Relaxed surfaces of La3GaO6 (Cmc21)

Miller indices refer to the conventional cell with roughly a = 9.4 Å, b = 11.8 Å, c = 5.7 Å. A slab's termination, or an adsorbate's site, needn't be the most stable one. Unless it was free, the lattice is the bulk crystal's, which may come from another functional.

A (110) slab (2 Ga, 6 La and 12 O atoms), relaxed in r2SCAN with the first 10 atoms held:
20
Lattice="5.6844 0 0 0 7.5556 0 0 0 22.3347" pbc="T T F"
La 5.467 2.784 9.701
O 4.135 0.824 9.913
O 1.293 1.036 10.081
La 5.681 6.58 10.392
O 1.494 4.445 10.515
O 4.337 3.111 11.82
La 2.838 0.975 11.943
O 4.135 6.52 12.253
O 1.293 6.731 12.422
La 2.625 4.772 12.634
O 1.92 3.002 8.11
La 2.552 0.769 8.24
O 1.669 6.277 8.364
Ga 2.44 4.64 8.895
O 4.248 4.832 9.205
O 1.406 2.724 13.129
Ga 5.282 2.915 13.439
O 4.512 1.278 13.971
La 5.394 6.787 14.095
O 4.762 4.554 14.225

A (110) slab (2 Ga, 6 La and 12 O atoms), relaxed in r2SCAN with the first 10 atoms held:
20
Lattice="5.6844 0 0 0 7.5556 0 0 0 22.3347" pbc="T T F"
O 1.92 3.002 6.86
La 2.552 0.769 6.99
O 1.669 6.277 7.114
Ga 2.44 4.64 7.645
O 4.248 4.832 7.955
La 5.467 2.784 8.451
O 4.135 0.824 8.663
O 1.293 1.036 8.831
La 5.681 6.58 9.142
O 1.494 4.445 9.265
O 4.333 2.996 10.543
La 2.84 1.021 10.812
O 4.15 6.563 10.977
La 2.711 4.634 11.252
O 1.326 6.684 11.367
O 1.401 2.713 11.884
Ga 5.284 2.86 12.211
O 4.505 1.261 12.757
O 4.698 4.478 12.929
La 5.366 6.708 12.871

A (110) slab with F added as an adsorbate (1 F, 2 Ga, 6 La and 12 O atoms, net moment 1 μB), relaxed in r2SCAN with the first 10 atoms held:
21
Lattice="5.6844 0 0 0 7.5556 0 0 0 22.3347" pbc="T T F"
O 1.92 3.002 6.86
La 2.552 0.769 6.99
O 1.669 6.277 7.114
Ga 2.44 4.64 7.645
O 4.248 4.832 7.955
La 5.467 2.784 8.451
O 4.135 0.824 8.663
O 1.293 1.036 8.831
La 5.681 6.58 9.142
O 1.494 4.445 9.265
O 4.387 3.02 10.627
La 2.862 0.916 10.818
O 4.133 6.433 11.029
O 1.241 6.753 11.169
La 2.577 4.661 11.372
O 1.489 2.546 11.874
Ga 5.402 2.595 12.178
O 4.564 1.115 12.777
O 4.763 4.244 12.772
La 5.49 6.604 12.913
F 1.899 5.594 13.537
